Relaxed structures: F-43m SiGe(110) on C2/m ZnV2O6(001)

3 cells of SiGe(110) on 4 of ZnV2O6(001), with [1-1-2] along [010]; the film is strained by +3.2% and −3.9% in the plane and +0.2% along its normal. The learned potential PET-MAD placed the film on the substrate, for up to three pairs of terminations. DFT then relaxed up to 6 Å on each side of the interface, with the rest of the substrate held and the rest of the film rigid, and the same atoms of each slab alone.

The interface (Ge36H6O96Si36V32Zn16), relaxed in r2SCAN+rVV10:
222
Lattice="-6.9909 0 0 0 -9.2096 0 0 0 61.44" pbc="T T F"
O -5.243 -5.767 6.586
O -1.747 -5.767 6.586
O -3.495 -1.162 6.586
O 0 -1.162 6.586
V -6.987 -5.542 7.222
V -3.491 -5.542 7.222
V -5.239 -0.937 7.222
V -1.743 -0.937 7.222
O -5.239 -8.588 7.713
O -1.744 -8.588 7.713
O -6.987 -3.983 7.713
O -3.492 -3.983 7.713
O -6.986 -6.465 8.612
O -3.491 -6.465 8.612
O -5.239 -1.86 8.612
O -1.743 -1.86 8.612
Zn -5.244 -7.542 9.356
Zn -1.748 -7.542 9.356
Zn -3.496 -2.937 9.356
Zn -0.001 -2.937 9.356
O -6.989 -8.747 10.032
O -3.494 -8.747 10.032
O -5.241 -4.143 10.032
O -1.746 -4.143 10.032
O -5.242 -6.601 11.065
O -1.746 -6.601 11.065
O -6.989 -1.996 11.065
O -3.494 -1.996 11.065
V -5.241 -4.961 11.47
V -1.745 -4.961 11.47
V -6.989 -0.356 11.47
V -3.493 -0.356 11.47
O -3.496 -4.724 11.998
O 0 -4.724 11.998
O -5.243 -0.119 11.998
O -1.748 -0.119 11.998
O -3.496 -7.915 12.758
O 0 -7.915 12.758
O -5.243 -3.311 12.758
O -1.748 -3.311 12.758
V -5.243 -7.66 13.273
V -1.748 -7.66 13.273
V -3.496 -3.055 13.273
V 0 -3.055 13.273
O -5.243 -6.014 13.665
O -1.748 -6.014 13.665
O -3.496 -1.409 13.665
O 0 -1.409 13.665
O -5.243 -8.483 14.728
O -1.748 -8.483 14.728
O -3.496 -3.878 14.728
O 0 -3.878 14.728
Zn -5.243 -5.056 15.375
Zn -1.748 -5.056 15.375
Zn -3.496 -0.451 15.375
Zn 0 -0.451 15.375
O -3.496 -6.233 16.023
O 0 -6.233 16.023
O -5.243 -1.629 16.023
O -1.748 -1.629 16.023
O -3.496 -8.702 17.086
O 0 -8.702 17.086
O -5.243 -4.098 17.086
O -1.748 -4.098 17.086
V -3.496 -7.056 17.478
V 0 -7.056 17.478
V -5.243 -2.451 17.478
V -1.748 -2.451 17.478
O -5.243 -6.801 17.992
O -1.748 -6.801 17.992
O -3.496 -2.196 17.992
O 0 -2.196 17.992
O -3.496 -5.387 18.753
O 0 -5.387 18.753
O -5.243 -0.783 18.753
O -1.748 -0.783 18.753
V -5.243 -5.132 19.267
V -1.748 -5.132 19.267
V -3.496 -0.527 19.267
V 0 -0.527 19.267
O -3.496 -8.091 19.659
O 0 -8.091 19.659
O -5.243 -3.486 19.659
O -1.748 -3.486 19.659
O -5.243 -5.955 20.722
O -1.748 -5.955 20.722
O -3.496 -1.35 20.722
O 0 -1.35 20.722
Zn -3.496 -7.133 21.37
Zn 0 -7.133 21.37
Zn -5.243 -2.528 21.37
Zn -1.748 -2.528 21.37
O -5.243 -8.31 22.017
O -1.748 -8.31 22.017
O -3.496 -3.705 22.017
O 0 -3.705 22.017
O -3.496 -6.174 23.08
O 0 -6.174 23.08
O -5.243 -1.57 23.08
O -1.748 -1.57 23.08
V -5.243 -9.133 23.472
V -1.748 -9.133 23.472
V -3.496 -4.528 23.472
V 0 -4.528 23.472
O -3.496 -8.878 23.986
O 0 -8.878 23.986
O -5.243 -4.273 23.986
O -1.748 -4.273 23.986
O -5.248 -7.46 24.697
O -3.488 -2.863 24.781
O 0.001 -2.857 24.752
O -1.749 -7.534 24.86
V -6.962 -7.256 25.325
V -3.523 -7.228 25.251
V -5.24 -2.595 25.291
V -1.732 -2.633 25.289
O -3.514 -5.582 25.61
O -6.953 -5.607 25.669
O -5.26 -0.985 25.727
O -1.737 -0.987 25.726
O -3.679 -8.016 26.718
O -5.265 -3.45 26.722
O -1.704 -3.446 26.722
O -6.808 -8.019 26.785
Zn -3.488 -4.726 27.328
Zn -6.892 -4.617 27.348
Zn -2.225 -0.102 27.317
Zn -5.324 -9.193 27.588
O -1.711 -5.825 27.86
O -3.729 -1.206 28.128
O -5.118 -5.683 28.21
O -6.559 -1.106 28.665
O -1.863 -8.363 28.902
O -3.416 -3.742 28.972
O -0.027 -3.807 29.113
V -1.604 -6.759 29.233
O -4.834 -8.106 29.38
V -3.486 -2.196 29.474
V -5.344 -6.573 29.621
V -0.099 -2.279 29.721
O -0.045 -6.654 30.009
O -1.843 -1.908 29.958
O -2.665 -6.08 30.466
O -4.937 -2.298 30.648
Ge -2.904 -8.89 31.882
Ge -5.044 -5.507 32.009
Si -2.913 -6.506 32.095
Si -5.091 -3.125 32.128
Ge -0.304 -2.397 32.31
Si -0.715 -0.148 32.646
Ge -1.572 -5.616 33.906
Si -6.225 -6.157 33.982
Si -1.622 -3.27 34.045
Ge -3.855 -2.462 34.043
Ge -6.073 -8.489 34.059
Si -3.815 -0.127 34.053
Si -2.722 -6.24 35.934
Ge -0.39 -2.476 35.947
Si -0.398 -0.11 35.948
Ge -2.706 -8.584 35.999
Ge -5.045 -5.513 35.961
Si -5.064 -3.177 35.972
Ge -6.212 -8.593 37.919
Si -6.229 -6.24 37.918
Ge -1.551 -5.523 37.919
Si -1.568 -3.17 37.918
Ge -3.882 -2.453 37.919
Si -3.898 -0.1 37.918
Ge -2.716 -8.593 39.878
Si -2.733 -6.24 39.877
Ge -5.047 -5.523 39.878
Si -5.064 -3.17 39.877
Ge -0.386 -2.453 39.878
Si -0.403 -0.1 39.877
Ge -6.212 -8.593 41.837
Si -6.229 -6.24 41.837
Ge -1.551 -5.523 41.837
Si -1.568 -3.17 41.837
Ge -3.882 -2.453 41.837
Si -3.898 -0.1 41.837
Ge -2.716 -8.593 43.797
Si -2.733 -6.24 43.796
Ge -5.047 -5.523 43.797
Si -5.064 -3.17 43.796
Ge -0.386 -2.453 43.797
Si -0.403 -0.1 43.796
Ge -6.212 -8.593 45.756
Si -6.229 -6.24 45.755
Ge -1.551 -5.523 45.756
Si -1.568 -3.17 45.755
Ge -3.882 -2.453 45.756
Si -3.898 -0.1 45.755
Ge -2.716 -8.593 47.715
Si -2.733 -6.24 47.714
Ge -5.047 -5.523 47.715
Si -5.064 -3.17 47.714
Ge -0.386 -2.453 47.715
Si -0.403 -0.1 47.714
Ge -6.21 -8.595 49.67
Si -6.229 -6.243 49.671
Ge -1.55 -5.525 49.67
Si -1.569 -3.173 49.671
Ge -3.88 -2.455 49.67
Si -3.899 -0.103 49.671
Ge -2.712 -8.595 51.624
Si -2.734 -6.243 51.627
Ge -5.043 -5.526 51.624
Si -5.064 -3.173 51.627
Ge -0.382 -2.456 51.624
Si -0.403 -0.104 51.627
Ge -6.186 -8.588 53.545
Ge -1.525 -5.519 53.545
Ge -3.856 -2.449 53.545
Si -6.248 -6.242 53.556
Si -1.587 -3.172 53.556
Si -3.918 -0.102 53.556
H -6.873 -9.161 54.797
H -3.243 -8.755 54.765
H -2.212 -6.091 54.797
H -5.573 -5.685 54.765
H -4.543 -3.021 54.797
H -0.912 -2.615 54.765

The strained slab of F-43m SiGe(110) alone (Ge36H6Si36), relaxed in r2SCAN+rVV10:
78
Lattice="-6.9909 0 0 0 -9.2096 0 0 0 38.4" pbc="T T F"
Ge -2.79 -8.933 7.689
Ge -5.12 -5.863 7.689
Ge -0.46 -2.794 7.689
Si -2.978 -6.714 8.466
Si -5.308 -3.644 8.466
Si -0.648 -0.575 8.466
Ge -6.206 -8.592 9.94
Si -6.225 -6.207 9.883
Ge -1.545 -5.522 9.94
Si -1.565 -3.137 9.882
Ge -3.876 -2.452 9.94
Si -3.895 -0.067 9.883
Ge -2.742 -8.614 11.885
Si -2.748 -6.254 11.91
Ge -5.073 -5.544 11.885
Si -5.078 -3.184 11.91
Ge -0.412 -2.474 11.885
Si -0.417 -0.114 11.91
Ge -6.226 -8.599 13.864
Si -6.243 -6.246 13.863
Ge -1.566 -5.529 13.864
Si -1.583 -3.176 13.863
Ge -3.896 -2.459 13.864
Si -3.913 -0.106 13.863
Ge -2.731 -8.599 15.823
Si -2.748 -6.246 15.823
Ge -5.061 -5.529 15.823
Si -5.078 -3.176 15.823
Ge -0.401 -2.459 15.823
Si -0.417 -0.106 15.823
Ge -6.226 -8.599 17.782
Si -6.243 -6.246 17.782
Ge -1.566 -5.529 17.782
Si -1.583 -3.176 17.782
Ge -3.896 -2.459 17.782
Si -3.913 -0.106 17.782
Ge -2.731 -8.599 19.742
Si -2.748 -6.246 19.741
Ge -5.061 -5.529 19.742
Si -5.078 -3.176 19.741
Ge -0.401 -2.459 19.742
Si -0.417 -0.106 19.741
Ge -6.226 -8.599 21.701
Si -6.243 -6.246 21.7
Ge -1.566 -5.529 21.701
Si -1.583 -3.176 21.7
Ge -3.896 -2.459 21.701
Si -3.913 -0.106 21.7
Ge -2.731 -8.599 23.66
Si -2.748 -6.246 23.659
Ge -5.061 -5.529 23.66
Si -5.078 -3.176 23.659
Ge -0.401 -2.459 23.66
Si -0.417 -0.106 23.659
Ge -6.225 -8.6 25.615
Si -6.244 -6.248 25.616
Ge -1.564 -5.53 25.615
Si -1.583 -3.179 25.616
Ge -3.894 -2.46 25.615
Si -3.913 -0.109 25.616
Ge -2.727 -8.601 27.57
Si -2.748 -6.249 27.573
Ge -5.057 -5.531 27.57
Si -5.079 -3.179 27.573
Ge -0.397 -2.461 27.57
Si -0.418 -0.109 27.573
Ge -6.2 -8.594 29.491
Si -6.262 -6.247 29.502
Ge -1.54 -5.524 29.491
Si -1.602 -3.177 29.502
Ge -3.87 -2.454 29.491
Si -3.932 -0.107 29.502
H -6.887 -9.166 30.742
H -3.257 -8.76 30.71
H -2.227 -6.097 30.742
H -5.587 -5.69 30.71
H -4.557 -3.027 30.742
H -0.927 -2.62 30.71
